Relaxed structures: Al0.875Ga0.125As0.9375Sb0.0625/GaAs0.875Sb0.125 on InP(001)

Each layer is strained to the substrate's lattice, and an alloy is one quasirandom cell.

A superlattice of the two layers (Al21As43Ga27Sb5), relaxed in r2SCAN:
96
Lattice="8.3226 0 0 0 8.3226 0 0 0 33.1637" pbc="T T T"
Al 4.026 8.32 0.639
Al 0.012 4.173 0.707
Al 4.149 4.165 0.689
Al 0.135 8.307 0.659
As 2.086 4.166 2.083
As 6.237 4.164 2.062
As 2.087 8.317 2.138
Sb 6.237 8.321 2.058
Al 2.082 2.097 3.47
Al 6.242 2.179 3.527
Al 2.084 6.225 3.479
Ga 6.238 6.16 3.519
As 0.013 2.099 4.857
As 4.149 2.102 4.856
As 0.011 6.222 4.862
As 4.151 6.219 4.866
Ga 4.164 -0.001 6.21
Al 8.319 -0.001 6.2
Al 0.009 4.16 6.229
Al 4.154 4.158 6.236
As 6.247 0 7.582
As 2.08 4.16 7.573
As 6.244 4.159 7.579
As 2.076 8.321 7.578
Al 2.082 2.096 8.923
Al 6.242 2.082 8.941
Al 2.082 6.224 8.922
Al 6.241 6.238 8.94
As 0.012 2.098 10.289
As 4.151 2.099 10.289
As 0.013 6.221 10.286
As 4.15 6.22 10.288
Al 0.09 8.319 11.601
Al 4.073 8.32 11.601
Al 0.007 4.161 11.692
Al 4.156 4.16 11.693
As 2.081 0.001 13.033
Sb 6.243 0.005 13.08
As 2.081 4.16 13.065
As 6.243 4.158 13.068
Al 2.08 2.067 14.414
Al 2.081 6.256 14.409
Al 6.244 2.187 14.546
Ga 6.241 6.152 14.525
As 0.043 2.085 15.832
As 4.12 2.084 15.827
As 0.04 6.239 15.827
As 4.121 6.239 15.822
Ga 0.121 4.165 17.183
Ga 4.04 4.166 17.174
Ga 0.008 8.32 17.218
Ga 4.154 8.318 17.211
As 2.085 4.167 18.649
Sb 6.238 4.167 18.589
As 2.085 8.318 18.6
As 6.238 8.32 18.59
Ga 6.232 1.994 20.032
Ga 2.089 2.066 19.984
Ga 2.082 6.259 20.002
Ga 6.24 6.332 20.048
As 0.008 2.06 21.344
As 4.152 2.06 21.391
As 0.008 6.263 21.389
As 4.153 6.264 21.396
Ga 0.011 0.024 22.735
Ga 8.322 4.136 22.708
Ga 4.162 4.161 22.745
Ga 4.148 0.002 22.775
As 2.059 0.018 24.103
As 6.261 0.015 24.105
As 2.061 4.146 24.1
As 6.262 4.146 24.1
Ga 6.336 6.243 25.439
Ga 1.993 6.258 25.42
Ga 2.072 2.066 25.494
Ga 6.248 2.079 25.505
As 0.01 2.068 26.875
As 4.149 2.057 26.873
As 0.015 6.259 26.876
Sb 4.153 6.255 26.883
Ga 0.07 4.157 28.209
Ga 0.005 0.01 28.292
Ga 4.075 4.057 28.283
Ga 4.159 0.091 28.373
As 2.063 0.022 29.706
As 6.26 0.027 29.721
As 2.056 4.14 29.662
Sb 6.253 4.144 29.718
Ga 2.079 6.224 31.032
Ga 2.051 2.101 31.075
Ga 6.269 1.994 31.198
Ga 6.241 6.338 31.151
As 0.041 2.08 32.528
As 4.119 2.083 32.476
As 0.041 6.24 32.469
As 4.118 6.242 32.465
